Relaxed structures: Pm-3m BaZrO3(100) on Fm-3m LaP(100)

1 cell of BaZrO3(100) on 1 of LaP(100), with [001] along [011]; the film is strained by +2.0% and +2.0% in the plane and −0.7% along its normal. The learned potential PET-MAD placed the film on the substrate, for up to three pairs of terminations. DFT then relaxed up to 6 Å on each side of the interface, with the rest of the substrate held and the rest of the film rigid, and the same atoms of each slab alone.

The interface (5 Ba, 8 La, 15 O, 8 P and 5 Zr atoms), relaxed in r2SCAN+rVV10:
41
Lattice="4.2778 0 0 0 4.2778 0 0 0 56" pbc="T T F"
P 4.277 0.009 6.933
La 2.141 2.151 6.984
La 0.003 0.008 9.927
P 2.133 2.144 9.895
P 0 0 12.907
La 2.139 2.139 12.907
La 0 0 15.932
P 2.139 2.139 15.932
P 0 0 18.957
La 2.139 2.139 18.957
La 0 0 21.982
P 2.139 2.139 21.982
La 2.141 2.137 24.963
P 0.001 4.276 25.068
P 2.142 2.137 27.815
La 0.002 4.275 28.221
O 0.008 2.138 30.426
Zr 2.146 2.137 30.425
O 2.152 4.276 30.426
O 2.147 2.136 32.501
Ba 0.005 4.277 32.494
O 0.008 2.136 34.573
Zr 2.146 2.138 34.575
O 2.147 4.275 34.573
O 2.147 2.137 36.65
Ba 0.008 4.276 36.65
O 0.008 2.137 38.733
Zr 2.147 2.137 38.733
O 2.147 4.276 38.733
O 2.147 2.137 40.816
Ba 0.008 4.276 40.816
O 0.008 2.137 42.898
Zr 2.147 2.137 42.898
O 2.147 4.276 42.898
Ba 0.009 4.275 44.939
O 2.144 2.134 44.967
O 0.006 2.132 47.075
Zr 2.153 2.139 47.105
O 2.147 4.273 47.075
Ba 0.021 0.003 48.937
O 2.131 2.128 49.123

The strained slab of Pm-3m BaZrO3(100) alone (5 Ba, 15 O and 5 Zr atoms), relaxed in r2SCAN+rVV10:
25
Lattice="4.2778 0 0 0 4.2778 0 0 0 32" pbc="T T F"
O 0.013 2.133 6.701
Zr 2.148 2.135 6.717
O 2.151 4.272 6.702
Ba 0.01 4.274 8.579
O 2.151 2.134 8.671
O 0.011 2.133 10.774
Zr 2.148 2.135 10.779
O 2.149 4.273 10.775
O 2.149 2.136 12.832
Ba 0.01 4.275 12.832
O 0.01 2.136 14.915
Zr 2.149 2.136 14.915
O 2.149 4.275 14.915
O 2.149 2.136 16.997
Ba 0.01 4.275 16.997
O 0.01 2.136 19.08
Zr 2.149 2.136 19.08
O 2.149 4.275 19.08
O 2.147 2.133 21.148
Ba 0.012 4.274 21.121
O 0.009 2.131 23.257
Zr 2.155 2.138 23.287
O 2.15 4.272 23.257
Ba 0.024 0.002 25.119
O 2.134 2.127 25.304

The interface (5 Ba, 8 La, 15 O, 8 P and 5 Zr atoms), relaxed in r2SCAN+rVV10:
41
Lattice="4.2778 0 0 0 4.2778 0 0 0 56" pbc="T T F"
P 4.277 0.009 6.827
La 2.141 2.151 6.878
La 0.003 0.008 9.821
P 2.133 2.144 9.789
P 0 0 12.801
La 2.139 2.139 12.801
La 0 0 15.826
P 2.139 2.139 15.826
P 0 0 18.851
La 2.139 2.139 18.851
La 0 0 21.876
P 2.139 2.139 21.876
La 2.14 2.136 24.879
P 0 4.275 24.917
P 2.139 2.134 27.842
La 0.001 4.271 27.991
O 0.003 4.271 30.58
Ba 2.143 2.125 30.885
O 0.005 2.128 32.72
Zr 0.004 4.266 32.663
O 2.143 4.265 32.72
Ba 2.142 2.127 34.807
O 0.004 4.268 34.769
O 0.004 2.128 36.841
Zr 0.004 4.267 36.841
O 2.143 4.267 36.841
Ba 2.143 2.128 38.923
O 0.004 4.267 38.923
O 0.004 2.128 41.006
Zr 0.004 4.267 41.006
O 2.143 4.267 41.006
Ba 2.143 2.128 43.088
O 0.004 4.267 43.088
O 0.007 2.128 45.15
Zr 4.276 4.263 45.14
O 2.146 4.264 45.151
O 0.009 4.265 47.249
Ba 2.139 2.126 47.344
O 0.009 2.123 49.226
O 2.152 4.263 49.226
Zr 4.277 4.266 49.205

The strained slab of Pm-3m BaZrO3(100) alone (5 Ba, 15 O and 5 Zr atoms), relaxed in r2SCAN+rVV10:
25
Lattice="4.2778 0 0 0 4.2778 0 0 0 32" pbc="T T F"
O 4.251 4.195 6.702
Ba 2.183 2.204 6.881
Zr 0.019 0.012 8.716
O 2.146 4.276 8.75
O 0.012 2.127 8.752
O 4.275 4.25 10.847
Ba 2.153 2.137 10.886
O 0.006 2.125 12.916
Zr 0.006 4.264 12.916
O 2.145 4.264 12.916
Ba 2.145 2.125 14.999
O 0.006 4.264 14.999
O 0.006 2.125 17.081
Zr 0.006 4.264 17.081
O 2.145 4.264 17.081
Ba 2.145 2.125 19.164
O 0.006 4.264 19.164
O 0.009 2.125 21.225
Zr 0 4.26 21.215
O 2.148 4.261 21.227
O 0.011 4.262 23.324
Ba 2.14 2.123 23.42
O 0.01 2.12 25.301
Zr 0.001 4.263 25.28
O 2.154 4.26 25.301
